Relaxed point defects in Ta2V3C4 (C2/m)

Each is one defect in a periodic cell, named by the atoms that it adds and removes. Nearby atoms may have rearranged, and its site needn't be the most stable one. Unless it was free, the lattice is the bulk crystal's, which may come from another functional.

One interstitial C atom (C33Ta16V24), relaxed in r2SCAN with the lattice free:
73
Lattice="3.4878 6.0393 -6.4598 -6.9757 0 12.9196 9.8997 0 -0.0175" pbc="T T T"
V 13.339 6.025 -6.447
C 7.082 6.025 -5.851
V 10.643 6.025 -5.307
C 9.382 4.516 -4.573
C 4.435 6.025 -4.569
Ta 8.059 6.025 -3.953
Ta 3.122 4.503 -3.94
Ta 5.346 2.996 -2.539
Ta 10.273 4.503 -2.539
Ta 5.336 6.025 -2.526
C 8.924 3.032 -1.901
C 4.013 4.516 -1.906
C 8.96 6.025 -1.909
V 7.697 1.522 -1.189
V 2.759 3.029 -1.174
V 7.693 4.531 -1.175
V 2.752 6.025 -1.172
C 1.37 1.499 -0.611
C 6.317 3.006 -0.622
C 1.374 4.507 -0.625
C 6.313 6.025 -0.628
V 4.925 1.49 0.004
V 0.004 3.005 -0.001
V 4.982 4.521 -0.023
V 0.056 6.025 -0.032
C 8.533 1.504 0.606
C 3.59 3.005 0.603
C 8.537 4.512 0.592
C 3.586 6.025 0.601
V 2.214 1.48 1.156
V 7.148 2.982 1.155
V 2.21 4.489 1.17
V 7.146 6.025 1.212
C 5.894 1.495 1.887
C 0.983 2.979 1.882
C 5.883 4.514 1.882
C 0.965 6.025 1.878
Ta -0.366 1.508 2.52
Ta 4.561 3.015 2.52
Ta -0.382 4.542 2.513
Ta 4.526 6.025 2.517
C -1.74 6.025 3.229
Ta 6.785 1.508 3.921
Ta 1.858 3.015 3.921
Ta 6.801 4.542 3.928
Ta 1.893 6.025 3.923
C 0.525 1.495 4.554
C 5.436 2.979 4.559
C 0.537 4.514 4.559
C 5.454 6.025 4.562
V -0.727 6.025 5.229
V 4.205 1.48 5.285
V -0.728 2.982 5.286
V 4.209 4.489 5.271
C -2.114 1.504 5.835
C 2.829 3.005 5.838
C -2.118 4.512 5.849
C 2.833 6.025 5.839
V 1.494 1.49 6.437
V -3.484 3.005 6.459
V 1.437 4.521 6.464
C 5.049 1.499 7.051
C 0.102 3.006 7.063
C 5.045 4.507 7.066
V -1.278 1.522 7.63
V 3.66 3.029 7.614
V -1.274 4.531 7.615
C 2.395 1.497 8.342
C -2.505 3.032 8.341
Ta -3.87 1.469 8.973
Ta 1.073 2.996 8.98
Ta 3.313 1.469 10.388
C -2.951 1.497 11.019
